Relaxed point defects in ScHf2N2 (Immm)

Each is one defect in a periodic cell, named by the atoms that it adds and removes. Nearby atoms may have rearranged, and its site needn't be the most stable one. Unless it was free, the lattice is the bulk crystal's, which may come from another functional.

S in place of one N atom (Hf20N19SSc10), relaxed in r2SCAN:
50
Lattice="-3.2463 8.8859 0 -4.8695 -6.6644 -4.8682 -8.1159 -2.2215 4.8682" pbc="T T T"
S -6.492 2.22 -3.366
N -6.507 -6.673 -3.256
N -6.496 -2.275 -3.23
Hf -6.494 -4.452 -3.113
Hf -3.245 -4.305 -3.066
Hf -6.496 -0.141 -3.062
Hf -9.731 -0.01 -3.145
Hf -8.116 -6.662 -1.761
Hf -11.357 -2.231 -1.76
Hf -8.129 -2.245 -1.722
Hf -4.871 -2.225 -1.705
N -11.326 -0.005 -1.664
Hf -8.2 2.219 -1.654
Hf -4.786 2.231 -1.653
N -8.121 -4.455 -1.615
N -11.364 -4.445 -1.627
N -8.135 -0.016 -1.606
N -4.854 -0.001 -1.601
N -8.137 4.444 -1.594
N -4.845 4.46 -1.602
Sc -12.837 0.01 -0.098
Sc -0.147 0.009 -0.096
Sc -12.988 -4.449 0.008
Sc -9.738 -4.439 0.002
Sc -9.731 0.006 -0.002
Sc -6.494 0.007 0.01
Sc -3.255 0.01 0.003
Sc -9.747 4.426 0.01
Sc -6.49 4.438 0.008
Sc -3.24 4.427 0.006
N -11.368 -4.391 1.622
N -11.346 0.011 1.611
N -8.105 0 1.624
N -4.881 -0.002 1.623
N -11.355 4.446 1.626
N -8.118 4.442 1.63
N -4.864 4.439 1.627
Hf -11.373 -2.212 1.731
Hf -8.121 -2.22 1.729
Hf -11.357 2.232 1.748
Hf -8.106 6.661 1.727
Hf -8.119 2.224 1.759
Hf -4.87 2.219 1.756
Hf -9.732 -4.43 3.122
Hf -9.74 0.013 3.107
Hf -6.492 -0.001 3.128
Hf -9.736 4.448 3.132
N -9.774 -2.208 3.205
N -6.492 -2.219 3.191
N -9.735 2.227 3.252
